Relaxed structures from a DFT study of an interstitial N2 molecule in amorphous In-Ga-Zn oxide (In:Ga:Zn = 1:4:1)

They can include metastable forms and reference structures, such as a clean host or a free molecule. Learned potentials proposed many of the starting structures, and made any amorphous part.

A periodic cell (Ga48In12N2O102Zn12), relaxed in r2SCAN:
176
Lattice="13.0809 0 0 0 13.0809 0 0 0 13.0809" pbc="T T T"
O 5.474 1.404 0.006
O 4.37 8.4 0.124
Ga 1.221 10.979 0.249
O 9.176 1.867 0.457
O 9.293 8.472 0.603
O 2.11 12.588 0.604
O 12.767 1.795 0.719
O 1.422 7.13 0.784
O 3.342 3.706 1.072
Ga 4.915 4.668 1.116
O 4.659 11.263 1.197
O 7.908 12.819 1.178
O 9.321 5.062 1.322
O 11.839 8.373 1.45
Zn 6.562 11.402 1.367
O 6.457 3.82 1.475
O 12.498 5.671 1.51
Ga 11.292 12.084 1.467
In 6.779 1.691 1.554
O 12.947 11.419 1.579
O 1.904 9.912 1.701
Ga 4.931 7.909 1.763
O 6.742 8.201 1.794
Ga 10.214 9.018 2.111
Ga 9.884 1.947 2.182
Ga 10.95 4.998 2.211
O 4.531 6.149 2.204
Ga 0.289 7.267 2.233
O 10.225 10.811 2.304
Ga 3.505 10.496 2.381
Ga 1.917 13.033 2.355
O 10.571 0.32 2.537
O 3.288 1.228 2.478
Ga 12.864 2.267 2.454
O 11.21 3.168 2.55
Zn 7.855 4.453 2.596
Ga 2.846 2.982 2.673
Zn 8.884 12.133 2.796
O 8.333 2.473 2.98
Zn 0.357 10.143 2.997
O 1.093 3.377 3.09
O 0.442 0.653 3.229
O 4.307 9.01 3.162
O 6.083 0.777 3.284
Ga 7.373 8.894 3.34
O 7.209 10.752 3.251
O 9.145 8.441 3.477
O 3.063 11.959 3.466
O 1.737 6.281 3.573
Ga 3.504 5.744 3.723
O 0.135 8.326 3.738
Ga 4.412 0.224 3.811
O 10.756 5.701 3.907
O 3.739 3.908 4.001
O 7.756 5.647 4.046
Zn 9.238 6.821 4.457
Zn 7.442 1.631 4.574
Zn 0.787 4.552 4.588
O 8.449 12.727 4.629
O 0.154 11.178 4.672
Ga 0.081 13.013 4.911
O 6.607 8.542 4.997
Ga 7.067 11.488 4.971
O 6.389 3.241 5.055
O 4.4 6.519 5.127
Ga 1.12 7.489 5.101
In 4.488 8.646 5.237
N 10.46 10.539 5.165
O 3.95 1.247 5.285
O 12.267 3.516 5.3
O 5.404 12.142 5.275
N 10.716 9.495 5.362
O 11.55 0.635 5.496
Ga 7.427 4.67 5.527
Ga 10.927 4.716 5.458
Ga 4.654 2.923 5.6
O 2.489 8.599 5.722
Ga 9.799 0.288 5.753
O 1.017 5.854 5.987
O 8.766 1.746 6.116
O 1.101 0.803 6.192
O 9.206 4.388 6.203
Ga 0.41 10.265 6.252
O 8.941 7.369 6.353
O 7.795 10.524 6.432
Ga 7.603 8.654 6.568
Ga 4.915 0.207 6.681
O 11.512 5.927 6.736
O 0.23 8.475 6.723
O 3.762 4.105 6.762
Ga 4.614 5.736 6.771
In 12.593 2.158 6.899
O 6.453 5.433 6.899
O 1.754 11.235 6.996
O 4.784 9.684 7.061
O 5.313 1.907 7.296
Ga 9.245 2.948 7.435
O 9.797 12.477 7.388
O 12.134 10.656 7.475
Ga 0.16 5.564 7.628
Ga 10.191 6.799 7.627
Zn 2.125 8.167 7.658
Ga 3.411 10.743 7.678
O 0.607 3.765 7.846
O 3.724 12.533 7.813
Ga 1.752 12.998 7.771
Ga 8.199 11.675 7.866
O 6.831 12.878 7.918
O 4.076 6.88 8.071
O 10.869 2.652 8.224
O 6.987 8.092 8.212
Ga 11.454 12.119 8.169
O 12.575 0.495 8.255
In 2.586 3.362 8.305
Zn 12.201 8.955 8.371
Ga 6.652 1.555 8.481
O 7.857 2.959 8.608
In 7.427 6.086 8.602
O 10.398 8.326 8.646
O 1.579 6.572 8.658
O 2.15 1.458 8.8
O 9.42 5.639 8.869
In 5.049 8.648 8.974
O 2.834 9.539 8.996
O 12.289 6.13 9.209
O 8.594 10.64 9.305
O 1.6 12.162 9.71
In 11.345 1.3 9.843
Ga 3.184 6.265 9.763
O 0.318 8.954 9.883
O 3.235 4.41 9.955
Ga 9.425 9.09 9.989
O 11.063 12.214 9.961
O 6.445 5.235 10.13
O 6.112 1.825 10.243
Ga 0.494 7.133 10.222
O 5.374 10.153 10.314
Zn 7.117 3.465 10.446
Ga 1.5 10.376 10.354
Ga 1.701 0.788 10.483
In 10.875 5.353 10.454
O 4.581 7.298 10.568
O 0.039 1.577 10.905
In 7.236 10.707 10.902
O 9.686 1.324 11.088
O 8.01 8.682 11.075
O 2.019 6.728 11.235
O 10.748 9.567 11.226
Ga 11.466 11.263 11.445
Ga 5.928 0.527 11.52
Ga 5.703 6.215 11.491
O 7.572 12.686 11.495
O 4.567 12.405 11.624
O 2.724 1.663 11.737
O 11.333 3.647 11.669
O 8.435 4.068 11.743
O 9.821 6.49 11.785
O 12.469 6.677 11.762
O 0.141 11.009 11.809
In 3.075 3.685 11.972
O 2.429 10 11.979
Ga 9.721 2.841 12.085
Ga 12.946 2.746 12.304
O 1.024 4.18 12.34
In 4.535 10.386 12.276
O 4.686 5.004 12.401
Ga 8.981 0.13 12.6
Zn 2.593 8.031 12.592
In 11.051 8.002 12.591
O 7.037 6.643 12.729
Ga 8.579 5.602 12.784
O 10.55 12.184 12.816
O 6.77 10.16 12.91
Zn 3.686 0.438 13.032
Ga 0.523 5.816 12.966
Ga 7.582 8.479 13.022

A periodic cell (Ga48In12N2O102Zn12), relaxed in HSE06:
176
Lattice="13.0809 0 0 0 13.0809 0 0 0 13.0809" pbc="T T T"
O 5.481 1.373 0.011
O 4.346 8.403 0.137
Ga 1.221 11.01 0.249
O 9.211 1.853 0.44
O 9.279 8.464 0.596
O 2.11 12.611 0.623
O 12.759 1.828 0.698
O 1.391 7.138 0.798
O 3.33 3.697 1.079
Ga 4.899 4.657 1.124
O 4.666 11.245 1.18
O 7.902 12.828 1.172
O 9.31 5.06 1.337
O 11.801 8.362 1.445
Zn 6.569 11.39 1.35
O 6.427 3.798 1.499
O 12.471 5.676 1.513
O 12.919 11.383 1.55
Ga 11.277 12.066 1.456
In 6.757 1.679 1.566
O 1.914 9.948 1.699
Ga 4.921 7.901 1.764
O 6.728 8.194 1.79
Ga 10.183 9.017 2.103
Ga 9.89 1.936 2.167
Ga 10.936 4.983 2.226
O 4.526 6.141 2.21
Ga 0.224 7.288 2.209
O 10.202 10.805 2.288
Ga 12.873 2.264 2.434
Ga 3.522 10.497 2.376
Ga 1.961 13.05 2.376
O 10.573 0.311 2.52
O 3.305 1.247 2.528
O 11.212 3.156 2.549
Zn 7.842 4.438 2.6
Ga 2.846 2.992 2.693
Zn 8.879 12.142 2.788
O 8.333 2.456 2.954
Zn 0.377 10.156 2.996
O 1.09 3.364 3.098
O 0.453 0.646 3.21
O 4.309 9.008 3.163
O 7.204 10.747 3.248
O 6.091 0.776 3.296
Ga 7.357 8.891 3.333
O 9.124 8.432 3.465
O 3.101 11.962 3.462
O 1.757 6.256 3.606
Ga 3.52 5.736 3.744
O 0.154 8.323 3.72
Ga 4.429 0.229 3.841
O 10.744 5.687 3.919
O 3.743 3.905 4.021
O 7.753 5.627 4.059
Zn 9.224 6.817 4.454
Zn 7.456 1.64 4.57
Zn 0.781 4.56 4.593
O 8.464 12.713 4.628
O 0.169 11.192 4.666
Ga 0.079 13.026 4.898
O 6.599 8.549 4.993
Ga 7.081 11.482 4.965
O 6.394 3.24 5.078
O 4.419 6.511 5.145
Ga 1.135 7.481 5.083
In 4.488 8.632 5.233
N 10.471 10.506 5.16
O 3.97 1.239 5.317
O 12.261 3.53 5.325
N 10.735 9.467 5.337
O 5.432 12.15 5.287
O 11.552 0.638 5.485
Ga 7.426 4.67 5.546
Ga 10.923 4.726 5.482
Ga 4.668 2.912 5.632
Ga 9.808 0.28 5.747
O 2.501 8.578 5.713
O 0.985 5.872 5.999
O 8.782 1.74 6.104
O 1.088 0.801 6.195
O 9.203 4.382 6.216
Ga 0.422 10.285 6.245
O 8.935 7.386 6.355
O 7.794 10.519 6.431
Ga 7.587 8.654 6.566
Ga 4.953 0.198 6.702
O 0.244 8.501 6.712
O 3.779 4.095 6.791
Ga 4.62 5.731 6.79
O 11.493 5.936 6.761
In 12.593 2.164 6.901
O 6.457 5.428 6.922
O 1.781 11.243 6.971
O 4.774 9.661 7.057
O 5.343 1.897 7.307
Ga 9.247 2.933 7.429
O 9.799 12.463 7.375
O 12.152 10.683 7.463
Ga 0.148 5.573 7.64
Ga 10.176 6.824 7.633
Zn 2.12 8.164 7.649
Ga 3.419 10.736 7.67
Ga 1.8 13.004 7.745
O 0.604 3.776 7.845
O 3.745 12.521 7.81
Ga 8.205 11.669 7.86
O 6.841 12.872 7.922
O 4.063 6.87 8.081
O 10.867 2.656 8.218
O 6.961 8.084 8.202
Ga 11.456 12.132 8.162
O 12.546 0.522 8.252
In 2.568 3.386 8.315
Zn 12.216 8.978 8.354
Ga 6.666 1.541 8.5
O 7.878 2.929 8.617
In 7.417 6.099 8.615
O 10.412 8.346 8.647
O 1.568 6.583 8.67
O 2.161 1.47 8.773
O 9.406 5.686 8.889
In 5.031 8.636 8.975
O 2.834 9.546 8.988
O 12.291 6.132 9.229
O 8.585 10.645 9.306
O 1.606 12.179 9.687
In 11.337 1.306 9.832
Ga 3.165 6.271 9.776
O 0.322 8.974 9.879
O 3.204 4.418 9.969
Ga 9.448 9.119 9.989
O 11.074 12.216 9.954
O 6.454 5.227 10.131
Ga 0.487 7.157 10.227
O 6.135 1.806 10.257
O 5.381 10.116 10.326
Ga 1.685 0.81 10.448
Zn 7.128 3.459 10.44
In 10.87 5.368 10.45
Ga 1.503 10.398 10.351
O 4.585 7.275 10.563
O 0.033 1.605 10.88
In 7.231 10.69 10.899
O 9.69 1.323 11.073
O 8.042 8.691 11.072
O 2.006 6.753 11.24
O 10.764 9.574 11.236
Ga 11.48 11.274 11.44
Ga 5.947 0.508 11.528
Ga 5.695 6.187 11.491
O 7.582 12.661 11.501
O 11.321 3.657 11.642
O 4.588 12.386 11.614
O 2.717 1.673 11.705
O 8.423 4.051 11.769
O 9.831 6.465 11.808
O 12.463 6.705 11.771
O 0.158 11.049 11.795
In 3.057 3.686 11.981
O 2.427 10.02 11.977
Ga 9.722 2.835 12.07
Ga 12.935 2.767 12.281
O 1.015 4.196 12.345
In 4.533 10.373 12.273
O 4.68 4.982 12.407
Ga 8.987 0.127 12.595
In 11.027 8.002 12.588
Zn 2.564 8.052 12.613
O 7.039 6.637 12.71
Ga 8.577 5.589 12.793
O 10.548 12.179 12.806
O 6.765 10.141 12.897
Zn 3.675 0.428 12.978
Ga 0.504 5.828 12.969
Ga 7.576 8.468 13.008
